Relaxed structures from a DFT study of Mg at the coincidence interface of Rh(111) with Ti-terminated TiN(111)

They can include metastable forms and reference structures, such as a clean host or a free molecule. Learned potentials proposed many of the starting structures, and made any amorphous part.

A periodic cell (MgN39Rh95Ti52), relaxed in r2SCAN with the first 42 atoms held:
187
Lattice="10.7495 0 0 -5.3747 9.3093 0 5.3747 -3.1031 22.6404" pbc="T T T"
N -0.007 6.211 18.443
N 8.236 -2.382 18.465
N 11.131 -1.672 18.489
N 14.062 -0.972 18.465
N 6.213 -0.243 18.474
N 9.096 0.505 18.489
N 11.999 1.18 18.489
N 4.157 1.887 18.52
N 7.029 2.67 18.52
N 9.928 3.368 18.465
N 2.043 4.051 18.474
N 4.915 4.766 18.52
N 7.847 5.515 18.474
Ti 10.742 0.004 19.644
Ti 12.8 -2.107 19.669
Ti 4.987 -1.451 19.657
Ti 7.885 -0.723 19.669
Ti 2.906 0.68 19.663
Ti 5.868 1.402 19.665
Ti 8.7 2.19 19.663
Ti 11.541 2.843 19.669
Ti 3.639 3.527 19.665
Ti 6.594 4.395 19.665
Ti 9.505 5.058 19.657
Ti 1.61 5.716 19.657
Ti 4.495 6.453 19.663
Rh 3.951 -0.752 21.787
Rh 6.628 -0.761 21.791
Rh 9.431 -0.79 21.755
Rh 12.085 -0.733 21.755
Rh 8.003 1.464 21.804
Rh 10.709 1.537 21.755
Rh 2.626 1.647 21.804
Rh 9.418 3.81 21.787
Rh 1.387 3.95 21.791
Rh 8.087 6.134 21.791
Rh -0.007 6.211 21.763
Rh 5.473 6.212 21.804
Rh 2.733 6.264 21.787
Rh 5.28 1.582 21.918
Rh 6.732 3.795 21.918
Rh 4.089 3.946 21.918
Rh -0.019 1.54 1.425
Rh 8.067 1.53 1.409
Rh 2.67 1.559 1.407
Rh 5.393 1.554 1.402
Rh -1.382 3.878 1.447
Rh 1.306 3.858 1.438
Rh 4.021 3.864 1.405
Rh 6.708 3.897 1.404
Rh 2.712 6.175 1.445
Rh 5.388 6.222 1.409
Rh -2.688 6.253 1.434
Rh 1.385 8.51 1.436
Rh 4.055 8.517 1.421
Rh -4.028 8.56 1.419
Rh -1.326 8.573 1.447
Rh 0.002 6.208 1.479
Rh 1.338 0.787 3.598
Rh 4.042 0.787 3.613
Rh 6.734 0.779 3.593
Rh 9.405 0.767 3.613
Rh -0.013 3.095 3.618
Rh 2.691 3.099 3.613
Rh 5.378 3.101 3.607
Rh 8.05 3.097 3.613
Rh -1.352 5.423 3.61
Rh 1.351 5.422 3.627
Rh 4.046 5.42 3.613
Rh 6.721 5.434 3.61
Rh 2.705 7.746 3.62
Rh -2.678 7.776 3.615
Rh 0.012 7.767 3.625
Rh 5.389 7.757 3.613
Rh 2.692 -0.001 5.792
Rh 5.396 0.004 5.8
Rh 8.077 0.005 5.801
Rh 10.76 0 5.804
Rh 1.346 2.306 5.797
Rh 4.04 2.305 5.813
Rh 6.728 2.326 5.801
Rh 9.41 2.326 5.807
Rh -0.005 4.647 5.785
Rh 2.692 4.633 5.799
Rh 5.375 4.651 5.804
Rh 8.059 4.664 5.792
Rh -1.336 6.984 5.781
Rh 1.355 6.984 5.799
Rh 4.042 6.978 5.806
Rh 6.725 6.994 5.807
Rh 0.038 6.18 7.939
Mg 4.074 -0.774 8.021
Rh 6.798 -0.775 7.977
Rh 9.428 -0.792 8.014
Rh 12.084 -0.768 8.002
Rh 10.745 1.546 8.009
Rh 2.703 1.559 8.005
Rh 5.416 1.582 7.995
Rh 8.063 1.565 8.007
Rh 1.339 3.834 7.969
Rh 4.041 3.842 7.997
Rh 6.71 3.888 7.997
Rh 9.379 3.903 7.973
Rh 2.704 6.161 7.98
Rh 5.377 6.189 8.011
Rh 8.036 6.207 7.965
Rh 1.325 5.356 10.138
Rh -1.327 5.53 10.132
Rh -0.079 3.103 10.244
Rh 0.15 7.716 10.199
Rh 9.431 0.738 10.298
Rh 1.35 0.782 10.293
Rh 4.146 0.763 10.317
Rh 6.806 0.762 10.265
Rh 2.661 3.047 10.27
Rh 5.396 3.104 10.303
Rh 8.054 3.184 10.259
Rh 4.02 5.366 10.258
Rh 6.735 5.506 10.274
Rh 2.784 7.663 10.259
Rh -2.598 7.842 10.27
Rh 5.438 7.772 10.313
Ti 4.848 -1.379 12.4
Ti 7.817 -0.671 12.394
Ti 10.731 0.004 12.413
Ti 2.842 0.734 12.403
Ti 5.748 1.462 12.411
Ti 8.677 2.116 12.383
Ti 0.862 2.869 12.392
Ti 3.748 3.61 12.401
Ti 6.599 4.265 12.402
Ti 9.499 4.93 12.389
Ti 1.702 5.8 12.395
Ti 4.557 6.478 12.394
Ti 7.397 7.139 12.393
N 0.433 4.556 13.533
N -1.682 6.65 13.54
N 1.193 7.436 13.544
N 9.478 -1.168 13.568
N 12.38 -0.49 13.572
N 4.516 0.261 13.597
N 7.418 0.982 13.595
N 10.348 1.685 13.566
N 2.495 2.398 13.595
N 5.362 3.11 13.617
N 8.255 3.804 13.582
N 3.306 5.273 13.579
N 6.177 5.955 13.592
Ti -0.018 6.213 14.743
Ti 11.139 -1.669 14.791
Ti 3.284 -0.959 14.778
Ti 6.183 -0.224 14.776
Ti 9.084 0.499 14.789
Ti 11.987 1.195 14.793
Ti 4.128 1.913 14.791
Ti 7.02 2.641 14.787
Ti 9.922 3.346 14.77
Ti 2.063 4.071 14.769
Ti 4.939 4.778 14.786
Ti 7.836 5.486 14.774
Ti 2.88 6.943 14.779
N 12.798 -2.152 16.025
N 4.947 -1.429 16.016
N 7.84 -0.699 16.025
N 10.738 0.007 16.029
N 2.888 0.713 16.036
N 5.781 1.442 16.047
N 8.679 2.164 16.034
N 11.576 2.871 16.024
N 3.71 3.585 16.046
N 6.6 4.303 16.046
N 9.501 5.018 16.013
N 1.64 5.739 16.013
N 4.526 6.452 16.034
Ti 6.599 -1.898 17.273
Ti 9.489 -1.18 17.267
Ti 12.393 -0.485 17.268
Ti 4.545 0.236 17.288
Ti 7.444 0.97 17.285
Ti 10.338 1.683 17.267
Ti 2.475 2.379 17.285
Ti 5.368 3.109 17.316
Ti 8.264 3.835 17.285
Ti 0.414 4.542 17.272
Ti 3.289 5.254 17.287
Ti 6.179 5.976 17.283
Ti 9.085 6.68 17.273

A periodic cell (MgN39Rh95Ti52), relaxed in r2SCAN with the first 42 atoms held:
187
Lattice="10.7495 0 0 -5.3747 9.3093 0 5.3747 -3.1031 22.6404" pbc="T T T"
N -0.007 6.211 18.443
N 8.236 -2.382 18.465
N 11.131 -1.672 18.489
N 14.062 -0.972 18.465
N 6.213 -0.243 18.474
N 9.096 0.505 18.489
N 11.999 1.18 18.489
N 4.157 1.887 18.52
N 7.029 2.67 18.52
N 9.928 3.368 18.465
N 2.043 4.051 18.474
N 4.915 4.766 18.52
N 7.847 5.515 18.474
Ti 10.742 0.004 19.644
Ti 12.8 -2.107 19.669
Ti 4.987 -1.451 19.657
Ti 7.885 -0.723 19.669
Ti 2.906 0.68 19.663
Ti 5.868 1.402 19.665
Ti 8.7 2.19 19.663
Ti 11.541 2.843 19.669
Ti 3.639 3.527 19.665
Ti 6.594 4.395 19.665
Ti 9.505 5.058 19.657
Ti 1.61 5.716 19.657
Ti 4.495 6.453 19.663
Rh 3.951 -0.752 21.787
Rh 6.628 -0.761 21.791
Rh 9.431 -0.79 21.755
Rh 12.085 -0.733 21.755
Rh 8.003 1.464 21.804
Rh 10.709 1.537 21.755
Rh 2.626 1.647 21.804
Rh 9.418 3.81 21.787
Rh 1.387 3.95 21.791
Rh 8.087 6.134 21.791
Rh -0.007 6.211 21.763
Rh 5.473 6.212 21.804
Rh 2.733 6.264 21.787
Rh 5.28 1.582 21.918
Rh 6.732 3.795 21.918
Rh 4.089 3.946 21.918
Rh -0.03 1.55 1.423
Rh 8.06 1.538 1.409
Rh 2.663 1.564 1.409
Rh 5.387 1.558 1.406
Rh -1.394 3.88 1.442
Rh 1.299 3.863 1.436
Rh 4.015 3.868 1.407
Rh 6.703 3.901 1.406
Rh 2.707 6.177 1.443
Rh 5.383 6.225 1.409
Rh -2.693 6.256 1.435
Rh 1.376 8.517 1.436
Rh 4.045 8.522 1.424
Rh -4.031 8.565 1.424
Rh -1.332 8.58 1.442
Rh -0.006 6.212 1.482
Rh 1.333 0.791 3.613
Rh 4.03 0.796 3.615
Rh 6.714 0.779 3.613
Rh 9.395 0.775 3.613
Rh -0.025 3.092 3.603
Rh 2.678 3.11 3.614
Rh 5.368 3.11 3.606
Rh 8.041 3.106 3.616
Rh -1.358 5.44 3.624
Rh 1.339 5.428 3.624
Rh 4.035 5.427 3.616
Rh 6.714 5.441 3.613
Rh -2.699 7.79 3.603
Rh 0.002 7.77 3.624
Rh 2.707 7.758 3.603
Rh 5.379 7.765 3.613
Rh 2.682 0.005 5.804
Rh 5.384 0.005 5.804
Rh 8.07 0.008 5.801
Rh 10.743 0.007 5.814
Rh 1.329 2.322 5.802
Rh 4.027 2.326 5.807
Rh 6.717 2.342 5.806
Rh 9.401 2.339 5.804
Rh -0.011 4.647 5.782
Rh 2.67 4.65 5.804
Rh 5.36 4.663 5.805
Rh 8.05 4.678 5.804
Rh -1.362 7.002 5.781
Rh 1.353 6.993 5.782
Rh 4.022 6.989 5.804
Rh 6.705 7.002 5.801
Mg -0.006 6.215 7.935
Rh 9.405 -0.787 8.012
Rh 12.1 -0.753 8.013
Rh 4.048 -0.722 7.976
Rh 6.762 -0.728 7.971
Rh 2.702 1.552 8.011
Rh 5.395 1.569 8
Rh 8.053 1.582 8.011
Rh 10.724 1.564 8.012
Rh 1.346 3.825 7.972
Rh 4.021 3.86 7.999
Rh 6.692 3.905 7.999
Rh 9.349 3.886 7.976
Rh 2.71 6.17 7.975
Rh 5.353 6.2 8.011
Rh 7.999 6.239 7.972
Rh 1.269 5.392 10.147
Rh -0.1 3.127 10.249
Rh -1.353 5.53 10.152
Rh 0.076 7.732 10.15
Rh 2.72 7.676 10.248
Rh 1.309 0.803 10.3
Rh 4.107 0.775 10.273
Rh 6.786 0.773 10.281
Rh 9.402 0.751 10.3
Rh 2.636 3.057 10.281
Rh 5.371 3.111 10.293
Rh 8.026 3.188 10.272
Rh 3.98 5.375 10.272
Rh 6.69 5.507 10.282
Rh -2.633 7.844 10.25
Rh 5.399 7.785 10.3
Ti 4.87 -1.389 12.393
Ti 7.828 -0.673 12.397
Ti 10.74 0.002 12.413
Ti 2.85 0.732 12.391
Ti 5.748 1.46 12.408
Ti 8.68 2.113 12.39
Ti 0.861 2.863 12.398
Ti 3.75 3.601 12.406
Ti 6.604 4.261 12.407
Ti 9.506 4.923 12.392
Ti 1.722 5.783 12.393
Ti 4.569 6.472 12.393
Ti 7.408 7.13 12.398
N 0.439 4.549 13.537
N -1.671 6.652 13.538
N 1.206 7.427 13.537
N 9.484 -1.172 13.568
N 12.388 -0.496 13.569
N 4.522 0.252 13.587
N 7.421 0.979 13.596
N 10.351 1.68 13.568
N 2.497 2.391 13.595
N 5.366 3.106 13.62
N 8.26 3.801 13.588
N 3.317 5.266 13.587
N 6.181 5.95 13.596
Ti -0.01 6.209 14.739
Ti 11.144 -1.673 14.792
Ti 3.289 -0.961 14.775
Ti 6.187 -0.229 14.774
Ti 9.089 0.494 14.791
Ti 11.992 1.19 14.792
Ti 4.132 1.907 14.788
Ti 7.022 2.637 14.789
Ti 9.926 3.342 14.776
Ti 2.067 4.064 14.774
Ti 4.945 4.775 14.789
Ti 7.844 5.484 14.775
Ti 2.882 6.94 14.775
N 12.802 -2.153 16.025
N 4.951 -1.432 16.014
N 7.843 -0.702 16.025
N 10.741 0.004 16.029
N 2.891 0.71 16.035
N 5.783 1.439 16.047
N 8.682 2.161 16.035
N 11.579 2.867 16.025
N 3.714 3.581 16.047
N 6.604 4.301 16.047
N 9.505 5.016 16.014
N 1.644 5.736 16.013
N 4.529 6.451 16.035
Ti 6.601 -1.899 17.273
Ti 9.491 -1.181 17.267
Ti 12.395 -0.486 17.267
Ti 4.547 0.236 17.287
Ti 7.445 0.969 17.285
Ti 10.34 1.682 17.267
Ti 2.476 2.378 17.284
Ti 5.368 3.108 17.317
Ti 8.264 3.834 17.287
Ti 0.414 4.543 17.273
Ti 3.291 5.253 17.287
Ti 6.182 5.975 17.284
Ti 9.087 6.679 17.273

A periodic cell (MgN39Rh95Ti52), relaxed in r2SCAN with the first 42 atoms held:
187
Lattice="10.7495 0 0 -5.3747 9.3093 0 5.3747 -3.1031 22.6404" pbc="T T T"
N -0.007 6.211 18.443
N 8.236 -2.382 18.465
N 11.131 -1.672 18.489
N 14.062 -0.972 18.465
N 6.213 -0.243 18.474
N 9.096 0.505 18.489
N 11.999 1.18 18.489
N 4.157 1.887 18.52
N 7.029 2.67 18.52
N 9.928 3.368 18.465
N 2.043 4.051 18.474
N 4.915 4.766 18.52
N 7.847 5.515 18.474
Ti 10.742 0.004 19.644
Ti 12.8 -2.107 19.669
Ti 4.987 -1.451 19.657
Ti 7.885 -0.723 19.669
Ti 2.906 0.68 19.663
Ti 5.868 1.402 19.665
Ti 8.7 2.19 19.663
Ti 11.541 2.843 19.669
Ti 3.639 3.527 19.665
Ti 6.594 4.395 19.665
Ti 9.505 5.058 19.657
Ti 1.61 5.716 19.657
Ti 4.495 6.453 19.663
Rh 3.951 -0.752 21.787
Rh 6.628 -0.761 21.791
Rh 9.431 -0.79 21.755
Rh 12.085 -0.733 21.755
Rh 8.003 1.464 21.804
Rh 10.709 1.537 21.755
Rh 2.626 1.647 21.804
Rh 9.418 3.81 21.787
Rh 1.387 3.95 21.791
Rh 8.087 6.134 21.791
Rh -0.007 6.211 21.763
Rh 5.473 6.212 21.804
Rh 2.733 6.264 21.787
Rh 5.28 1.582 21.918
Rh 6.732 3.795 21.918
Rh 4.089 3.946 21.918
Rh -0.033 1.549 1.418
Rh 8.062 1.542 1.405
Rh 2.659 1.566 1.407
Rh 5.386 1.56 1.403
Rh -1.393 3.881 1.443
Rh 1.295 3.866 1.436
Rh 4.013 3.872 1.404
Rh 6.702 3.905 1.403
Rh 2.705 6.182 1.444
Rh 5.381 6.23 1.408
Rh -2.695 6.259 1.435
Rh 1.377 8.519 1.436
Rh 4.045 8.527 1.42
Rh -4.038 8.569 1.42
Rh -1.336 8.58 1.44
Rh -0.007 6.214 1.478
Rh 1.33 0.792 3.604
Rh 4.026 0.801 3.608
Rh 6.713 0.784 3.603
Rh 9.392 0.778 3.608
Rh -0.026 3.107 3.614
Rh 2.677 3.114 3.605
Rh 5.363 3.115 3.6
Rh 8.037 3.111 3.607
Rh -1.365 5.446 3.62
Rh 1.339 5.432 3.623
Rh 4.032 5.432 3.612
Rh 6.705 5.447 3.608
Rh -2.697 7.787 3.61
Rh 0.001 7.777 3.616
Rh 2.693 7.758 3.618
Rh 5.373 7.769 3.612
Rh 2.678 0.016 5.794
Rh 5.381 0.02 5.787
Rh 8.067 0.019 5.802
Rh 10.738 0.014 5.81
Rh 1.315 2.335 5.779
Rh 4.022 2.333 5.797
Rh 9.39 2.344 5.8
Rh 6.722 2.352 5.779
Rh 2.675 4.649 5.798
Rh -0.022 4.66 5.786
Rh 5.355 4.666 5.803
Rh 8.037 4.676 5.792
Rh -1.359 6.992 5.766
Rh 1.344 6.993 5.79
Rh 4.022 6.992 5.805
Rh 6.697 7.006 5.803
Rh 4.056 -0.776 7.928
Rh -0.015 6.218 7.931
Rh 9.402 -0.776 8.014
Rh 6.738 -0.748 7.974
Rh 12.096 -0.741 8.017
Rh 2.66 1.573 7.965
Rh 5.406 1.585 7.957
Rh 8.044 1.591 8.006
Rh 10.717 1.567 8.009
Rh 1.312 3.86 7.967
Rh 4.017 3.855 8
Rh 6.687 3.909 7.989
Rh 9.352 3.919 7.984
Rh 2.675 6.176 7.978
Rh 5.349 6.206 8.008
Rh 8.025 6.254 7.968
Mg 4.112 0.812 10.034
Rh 1.267 5.39 10.142
Rh -1.375 5.559 10.15
Rh 0.095 7.743 10.149
Rh 1.286 0.82 10.305
Rh 6.799 0.768 10.277
Rh 9.406 0.758 10.316
Rh -0.111 3.121 10.253
Rh 2.617 3.076 10.276
Rh 5.373 3.145 10.301
Rh 8.017 3.199 10.272
Rh 3.967 5.38 10.262
Rh 6.688 5.52 10.28
Rh 2.734 7.69 10.251
Rh 5.405 7.8 10.308
Rh -2.649 7.886 10.253
Ti 4.874 -1.421 12.397
Ti 7.832 -0.68 12.403
Ti 10.727 -0.002 12.424
Ti 5.797 1.471 12.425
Ti 8.691 2.121 12.394
Ti 0.858 2.86 12.401
Ti 3.757 3.593 12.4
Ti 6.615 4.264 12.416
Ti 9.517 4.922 12.393
Ti 1.725 5.78 12.398
Ti 4.57 6.47 12.392
Ti 7.408 7.124 12.405
Ti 2.797 0.719 12.454
N 4.526 0.253 13.545
N 0.447 4.548 13.543
N -1.672 6.643 13.546
N 1.209 7.421 13.544
N 9.484 -1.177 13.576
N 12.382 -0.497 13.58
N 7.43 0.979 13.605
N 10.349 1.679 13.579
N 2.498 2.393 13.6
N 5.371 3.108 13.624
N 8.267 3.804 13.593
N 3.32 5.262 13.59
N 6.183 5.95 13.6
Ti -0.007 6.205 14.748
Ti 11.147 -1.669 14.795
Ti 3.3 -0.957 14.773
Ti 6.173 -0.227 14.761
Ti 9.087 0.494 14.799
Ti 11.987 1.19 14.803
Ti 4.137 1.902 14.789
Ti 7.029 2.641 14.798
Ti 9.928 3.344 14.781
Ti 2.073 4.056 14.774
Ti 4.948 4.775 14.789
Ti 7.847 5.485 14.78
Ti 2.886 6.938 14.781
N 12.804 -2.152 16.027
N 4.952 -1.433 16.015
N 7.841 -0.703 16.024
N 10.739 0.002 16.037
N 2.893 0.709 16.036
N 5.784 1.437 16.046
N 8.684 2.161 16.039
N 11.581 2.869 16.03
N 3.716 3.579 16.047
N 6.606 4.302 16.049
N 9.506 5.016 16.017
N 1.646 5.734 16.015
N 4.529 6.449 16.037
Ti 6.603 -1.898 17.273
Ti 9.493 -1.183 17.272
Ti 12.396 -0.488 17.269
Ti 4.548 0.235 17.288
Ti 7.444 0.967 17.284
Ti 10.34 1.682 17.269
Ti 2.478 2.377 17.286
Ti 5.368 3.107 17.316
Ti 8.265 3.834 17.289
Ti 0.415 4.542 17.274
Ti 3.289 5.253 17.288
Ti 6.18 5.974 17.288
Ti 9.087 6.679 17.273

A slab (MgN39Rh95Ti52, net moment 8.5 μB), relaxed in r2SCAN with the first 42 atoms held:
187
Lattice="10.7495 0 0 -5.3747 9.3093 0 0 0 33.36" pbc="T T F"
N -0.822 3.368 12.535
N 2.042 4.051 12.544
N -2.903 5.515 12.544
N -0.008 6.21 12.513
N 2.861 6.926 12.535
N -2.062 8.337 12.535
N 0.837 9.066 12.544
N 9.095 0.505 12.559
N 1.25 1.18 12.559
N 4.157 1.887 12.59
N 7.029 2.67 12.59
N 4.915 4.766 12.59
N 5.756 7.637 12.559
Ti 10.742 0.004 13.714
Ti 2.906 0.68 13.732
Ti 5.868 1.401 13.734
Ti 8.7 2.19 13.732
Ti 0.792 2.842 13.739
Ti 3.639 3.526 13.734
Ti 6.594 4.394 13.734
Ti -1.244 5.057 13.727
Ti 1.609 5.716 13.727
Ti 4.495 6.453 13.732
Ti -3.324 7.202 13.739
Ti -0.388 7.858 13.727
Ti 2.509 8.586 13.739
Rh -0.04 1.537 15.825
Rh -0.008 6.21 15.833
Rh 4.056 8.519 15.825
Rh -4.039 8.576 15.825
Rh 8.003 1.464 15.874
Rh 2.625 1.646 15.874
Rh -1.332 3.81 15.857
Rh 1.386 3.95 15.861
Rh -2.662 6.133 15.861
Rh 5.472 6.212 15.874
Rh 2.733 6.264 15.857
Rh 1.253 8.548 15.861
Rh -1.425 8.557 15.857
Rh 5.28 1.582 15.988
Rh 6.731 3.795 15.988
Rh 4.089 3.945 15.988
Ti 10.741 0.005 6.5
Ti 2.886 0.721 6.504
Ti 5.779 1.438 6.508
Ti 8.673 2.152 6.504
Ti 0.819 2.868 6.503
Ti 3.713 3.585 6.508
Ti 6.606 4.3 6.508
Ti -1.249 5.016 6.503
Ti 1.646 5.734 6.503
Ti 4.54 6.449 6.504
Ti -3.317 7.165 6.503
Ti -0.423 7.883 6.503
Ti 2.472 8.599 6.503
N 4.54 0.244 7.633
N 7.434 0.962 7.633
N -0.42 1.676 7.63
N 2.475 2.39 7.633
N 5.367 3.107 7.636
N 8.26 3.824 7.633
N 0.407 4.538 7.629
N 3.3 5.255 7.633
N 6.191 5.971 7.633
N -1.664 6.688 7.629
N 1.233 7.406 7.63
N 4.125 8.121 7.63
N -3.729 8.835 7.63
Ti 9.088 0.485 8.842
Ti 1.235 1.196 8.842
Ti -0.837 3.348 8.843
Ti 2.059 4.058 8.843
Ti -2.905 5.497 8.843
Ti -0.008 6.211 8.838
Ti 2.886 6.925 8.843
Ti 5.778 7.642 8.841
Ti -2.073 8.36 8.843
Ti 0.823 9.077 8.843
Ti 4.13 1.913 8.851
Ti 7.02 2.633 8.851
Ti 4.951 4.776 8.851
N 10.742 0.004 10.096
N 2.889 0.716 10.098
N 5.783 1.44 10.106
N 8.677 2.158 10.098
N 0.825 2.866 10.093
N 3.715 3.581 10.106
N 6.603 4.301 10.106
N -1.249 5.017 10.088
N 1.646 5.733 10.088
N 4.534 6.449 10.098
N -3.321 7.162 10.093
N -0.421 7.882 10.089
N 2.472 8.604 10.093
Ti -0.411 1.68 11.343
Ti 4.117 8.126 11.342
Ti -3.729 8.825 11.343
Ti 4.551 0.238 11.36
Ti 7.446 0.971 11.36
Ti 2.477 2.375 11.359
Ti 5.367 3.107 11.387
Ti 8.26 3.836 11.36
Ti 0.413 4.539 11.352
Ti 3.289 5.249 11.361
Ti 6.177 5.977 11.359
Ti -1.665 6.681 11.351
Ti 1.229 7.411 11.352
Rh 1.328 0.795 18.113
Rh 6.672 0.759 18.148
Rh 9.39 0.765 18.113
Rh 0.009 3.122 18.119
Rh 2.682 3.152 18.148
Rh -1.329 5.418 18.137
Rh 6.75 5.411 18.147
Rh -2.69 7.741 18.118
Rh -0.032 7.752 18.137
Rh 2.659 7.769 18.118
Rh 5.386 7.762 18.113
Rh 3.983 0.775 18.153
Rh 5.37 3.107 18.19
Rh 8.08 3.075 18.154
Rh 1.34 5.462 18.152
Rh 4.04 5.473 18.155
Rh 2.665 0 20.319
Rh 5.349 0.006 20.33
Rh 8.053 0.009 20.316
Rh 10.743 0.004 20.307
Rh 1.341 2.331 20.315
Rh 4.019 2.333 20.339
Rh 6.713 2.323 20.347
Rh 9.409 2.318 20.318
Rh 8.064 4.642 20.33
Rh 0.001 4.654 20.33
Rh 2.692 4.673 20.339
Rh 5.379 4.663 20.339
Rh -1.359 6.979 20.319
Rh 1.334 7 20.33
Rh 4.029 7.003 20.317
Rh 6.711 6.982 20.317
Rh -0.005 1.554 22.524
Rh 2.682 1.553 22.527
Rh 5.372 1.556 22.54
Rh 8.059 1.555 22.537
Rh -1.341 3.883 22.509
Rh 1.34 3.881 22.523
Rh 4.022 3.888 22.519
Rh 6.717 3.878 22.54
Rh -2.693 6.207 22.522
Rh -0.007 6.212 22.519
Rh 2.685 6.217 22.524
Rh 5.372 6.213 22.528
Rh -4.038 8.537 22.525
Rh -1.35 8.539 22.523
Rh 1.339 8.535 22.509
Rh 4.026 8.542 22.524
Rh 1.337 0.781 24.704
Rh 4.033 0.785 24.709
Rh 6.713 0.801 24.744
Rh 9.392 0.786 24.713
Rh -0.012 3.112 24.691
Rh 2.686 3.113 24.692
Rh 5.387 3.097 24.745
Rh 8.04 3.096 24.743
Rh -1.347 5.425 24.688
Rh 1.337 5.436 24.704
Rh 4.023 5.429 24.692
Rh 6.712 5.424 24.708
Rh -2.693 7.759 24.699
Rh 0 7.764 24.688
Rh 2.671 7.768 24.691
Rh 5.366 7.763 24.704
Rh -0.003 0.004 26.863
Rh 2.686 0.004 26.859
Rh -1.298 2.32 26.855
Rh 1.344 2.334 26.862
Rh 3.984 2.318 26.855
Rh -2.676 4.706 26.854
Rh -0.012 4.652 26.851
Rh 2.697 4.654 26.852
Rh 5.361 4.706 26.855
Rh -1.344 6.984 26.858
Rh 1.34 7 26.851
Rh 4.024 6.985 26.862
Rh 6.714 6.985 26.859
Rh -0.038 9.279 26.853
Rh 2.718 9.28 26.856
Mg 6.717 2.332 27.238
